Relaxed structures: Fm-3m NiO(100) on F-43m CdS(100)

2 cells of NiO(100) on 2 of CdS(100), with [011] along [001]; the film is strained by +0.0% and −0.2% in the plane and +0.3% along its normal. The learned potential PET-MAD placed the film on the substrate, for up to three pairs of terminations. DFT then relaxed up to 6 Å on each side of the interface, with the rest of the substrate held and the rest of the film rigid, and the same atoms of each slab alone.

The interface (16 Cd, 36 Ni, 36 O and 16 S atoms), relaxed in r2SCAN+rVV10:
104
Lattice="4.1451 4.1451 0 -4.1451 4.1451 0 0 0 53.76" pbc="T T F"
Cd 0.002 8.282 6.675
S -1.817 4.143 6.876
S 1.823 4.144 6.879
Cd -2.072 2.071 8.369
Cd -2.072 6.214 8.366
S 0.001 2.061 9.851
S 0 6.23 9.851
Cd 0 0 11.301
Cd 0 4.145 11.301
S -2.072 4.145 12.767
S 2.072 4.145 12.767
Cd -2.072 2.072 14.232
Cd 2.073 2.073 14.232
S 0 2.072 15.698
S 0 6.218 15.698
Cd 0 0 17.163
Cd 0 4.145 17.163
S -2.072 4.145 18.629
S 2.072 4.145 18.629
Cd -2.072 2.072 20.094
Cd 2.072 2.072 20.094
S 0 2.072 21.56
S 0 6.218 21.56
Cd 0 0 23.025
Cd 0 4.145 23.025
S -2.058 4.143 24.513
S 2.059 4.144 24.514
Cd -2.07 2.071 26.014
Cd -2.071 6.216 26.013
S 0.003 1.794 27.515
S 0.002 6.494 27.515
Cd 0.003 4.144 27.927
Ni 0.009 2.024 30.192
O 0.007 4.145 30.216
Ni 0.005 6.268 30.19
O -2.064 2.073 30.302
Ni -2.101 4.144 30.326
Ni 2.123 4.139 30.327
O -2.064 6.218 30.303
O -4.136 4.145 30.361
Ni -2.068 2.078 32.334
O 0.004 2.089 32.331
Ni 2.077 2.078 32.336
Ni 0.005 4.15 32.328
O 0.004 6.212 32.331
Ni 0.005 0.004 32.365
O -2.056 4.153 32.358
O 2.061 4.152 32.357
O 0 0.009 34.43
O -2.071 2.082 34.428
Ni 0.001 2.084 34.416
O 2.074 2.082 34.428
Ni -2.069 4.154 34.428
O 0 4.154 34.422
Ni 2.071 4.154 34.428
Ni 0.001 6.224 34.415
Ni -0.004 0.014 36.499
Ni -2.077 2.087 36.499
O -0.004 2.087 36.499
Ni 2.068 2.087 36.499
O -2.077 4.159 36.499
Ni -0.004 4.159 36.499
O 2.068 4.159 36.499
O -0.004 6.232 36.499
O -0.008 0.018 38.579
O -2.08 2.09 38.579
Ni -0.008 2.09 38.579
O 2.065 2.09 38.579
Ni -2.08 4.163 38.579
O -0.008 4.163 38.579
Ni 2.065 4.163 38.579
Ni -0.008 6.235 38.579
Ni -0.011 0.021 40.66
Ni -2.084 2.094 40.66
O -0.011 2.094 40.66
Ni 2.061 2.094 40.66
O -2.084 4.167 40.66
Ni -0.011 4.167 40.66
O 2.061 4.167 40.66
O -0.011 6.239 40.66
O -0.012 0.021 42.752
O -2.085 2.093 42.753
Ni -0.012 2.093 42.771
O 2.061 2.093 42.752
Ni -2.084 4.165 42.77
O -0.012 4.165 42.753
Ni 2.061 4.165 42.771
Ni -0.012 6.238 42.77
Ni -0.013 0.019 44.874
Ni -2.085 2.092 44.875
O -0.013 2.092 44.855
Ni 2.06 2.092 44.874
O -2.086 4.164 44.854
Ni -0.013 4.164 44.875
O 2.06 4.165 44.855
O -0.013 6.237 44.854
O -0.012 0.018 46.986
O -2.084 2.09 46.987
Ni -0.012 2.09 46.974
O 2.061 2.091 46.986
Ni -2.084 4.163 46.972
O -0.012 4.163 46.987
Ni 2.061 4.163 46.974
Ni -0.012 6.236 46.972

The strained slab of Fm-3m NiO(100) alone (36 Ni and 36 O atoms), relaxed in r2SCAN+rVV10:
72
Lattice="4.1451 4.1451 0 -4.1451 4.1451 0 0 0 30.24" pbc="T T F"
O -2.061 2.07 6.796
Ni 0.014 2.067 6.812
O -4.133 4.142 6.796
Ni -2.058 4.14 6.812
O 0.012 4.142 6.796
Ni 2.087 4.14 6.812
O -2.061 6.215 6.796
Ni 0.014 6.212 6.812
Ni -2.066 2.076 8.854
O 0.005 2.078 8.868
Ni -4.139 4.149 8.854
O -2.067 4.15 8.868
Ni 0.007 4.149 8.854
O 2.078 4.15 8.868
Ni -2.066 6.221 8.854
O 0.005 6.223 8.868
Ni 0.007 2.078 10.95
Ni -2.067 4.15 10.95
Ni 2.079 4.15 10.95
Ni 0.007 6.223 10.95
O -2.066 2.078 10.954
O -4.139 4.15 10.954
O 0.006 4.15 10.954
O -2.066 6.223 10.954
Ni 0.006 0.006 13.04
Ni -2.066 2.078 13.04
O 0.006 2.078 13.04
O -2.066 4.151 13.04
Ni 0.007 4.151 13.04
O 2.079 4.151 13.04
Ni -2.066 6.223 13.04
O 0.006 6.223 13.04
O 0.003 0.009 15.12
O -2.07 2.082 15.12
Ni 0.003 2.082 15.12
O 2.075 2.082 15.12
Ni -2.07 4.154 15.12
O 0.003 4.154 15.12
Ni 2.075 4.154 15.12
Ni 0.003 6.227 15.12
Ni -0.001 0.013 17.201
Ni -2.073 2.086 17.201
O -0.001 2.086 17.201
Ni 2.072 2.086 17.201
O -2.073 4.158 17.201
Ni -0.001 4.158 17.201
O 2.072 4.158 17.201
O -0.001 6.231 17.201
O -0.001 0.012 19.293
O -2.074 2.084 19.294
Ni -0.001 2.084 19.312
O 2.072 2.085 19.293
Ni -2.073 4.157 19.311
O -0.001 4.157 19.294
Ni 2.072 4.157 19.312
Ni -0.001 6.229 19.311
Ni -0.002 0.011 21.416
Ni -2.075 2.083 21.416
O -0.002 2.084 21.397
Ni 2.07 2.083 21.416
O -2.075 4.156 21.395
Ni -0.002 4.156 21.416
O 2.07 4.156 21.397
O -0.003 6.228 21.395
O -0.001 0.01 23.527
O -2.074 2.082 23.528
Ni -0.001 2.082 23.515
O 2.071 2.082 23.527
Ni -2.074 4.155 23.514
O -0.001 4.154 23.528
Ni 2.071 4.154 23.515
Ni -0.001 6.227 23.514

The interface (16 Cd, 36 Ni, 36 O and 16 S atoms), relaxed in r2SCAN+rVV10:
104
Lattice="4.1451 4.1451 0 -4.1451 4.1451 0 0 0 57.6" pbc="T T F"
S 1.972 4.136 7.12
Cd 2.097 2.537 8.879
Cd 2.101 5.748 8.867
S 0.008 2.068 10.282
S 0.016 6.221 10.278
Cd -0.021 4.146 11.75
Cd -4.126 4.144 11.755
S -2.072 4.145 13.208
S 2.072 4.145 13.208
Cd -2.072 2.072 14.674
Cd 2.073 2.073 14.674
S 0 2.072 16.139
S 0 6.218 16.139
Cd 0 0 17.605
Cd 0 4.145 17.605
S -2.072 4.145 19.07
S 2.072 4.145 19.07
Cd -2.072 2.072 20.536
Cd 2.072 2.072 20.536
S 0 2.072 22.001
S 0 6.218 22.001
Cd 0 0 23.467
Cd 0 4.145 23.467
S -2.072 4.145 24.932
S 2.072 4.145 24.932
Cd 2.061 2.094 26.428
Cd 2.059 6.204 26.407
S -0.025 2.015 27.938
S -0.001 6.151 27.94
Cd -3.727 4.024 29.373
Cd -0.463 4.021 29.386
S -2.102 4.582 31.073
Ni -2.143 4.125 33.523
Ni -0.07 2.051 33.669
O 1.998 2.074 33.694
O -0.056 4.125 33.661
Ni 2.003 4.122 33.677
O 4.056 4.125 33.653
Ni -0.07 6.193 33.668
O 1.999 6.184 33.654
O -0.086 2.062 35.718
Ni 1.99 2.054 35.707
O -2.156 4.132 35.682
Ni -0.09 4.134 35.7
O 1.987 4.137 35.728
Ni 4.068 4.133 35.695
O -0.084 6.209 35.718
Ni 1.989 6.212 35.698
Ni -0.091 2.065 37.788
O 1.983 2.064 37.789
Ni -2.163 4.138 37.777
O -0.092 4.137 37.789
Ni 1.983 4.139 37.788
O 4.057 4.137 37.788
Ni -0.089 6.211 37.788
O 1.983 6.213 37.789
O -0.095 2.071 39.862
Ni 1.977 2.071 39.862
O -2.168 4.143 39.862
Ni -0.095 4.143 39.862
O 1.977 4.143 39.862
Ni 4.05 4.143 39.862
O -0.095 6.216 39.862
Ni 1.977 6.216 39.862
Ni -0.099 2.074 41.942
O 1.974 2.074 41.942
Ni -2.171 4.147 41.942
O -0.099 4.147 41.942
Ni 1.974 4.147 41.942
O 4.046 4.147 41.942
Ni -0.099 6.219 41.942
O 1.974 6.219 41.942
O -0.103 2.078 44.023
Ni 1.97 2.078 44.023
O -2.175 4.151 44.023
Ni -0.103 4.151 44.023
O 1.97 4.151 44.023
Ni 4.043 4.151 44.023
O -0.103 6.223 44.023
Ni 1.97 6.223 44.023
Ni -0.103 2.077 46.134
O 1.97 2.077 46.115
Ni -2.175 4.149 46.133
O -0.103 4.149 46.116
Ni 1.97 4.149 46.134
O 4.042 4.15 46.115
Ni -0.103 6.222 46.133
O 1.969 6.222 46.116
O -0.104 2.076 48.218
Ni 1.969 2.076 48.237
O -2.177 4.148 48.217
Ni -0.104 4.149 48.238
O 1.968 4.149 48.218
Ni 4.041 4.148 48.237
O -0.104 6.221 48.217
Ni 1.969 6.221 48.238
Ni -0.103 2.075 50.337
O 1.969 2.075 50.349
Ni -2.175 4.147 50.336
O -0.103 4.147 50.35
Ni 1.97 4.147 50.337
O 4.042 4.147 50.349
Ni -0.103 6.22 50.336
O 1.969 6.219 50.35
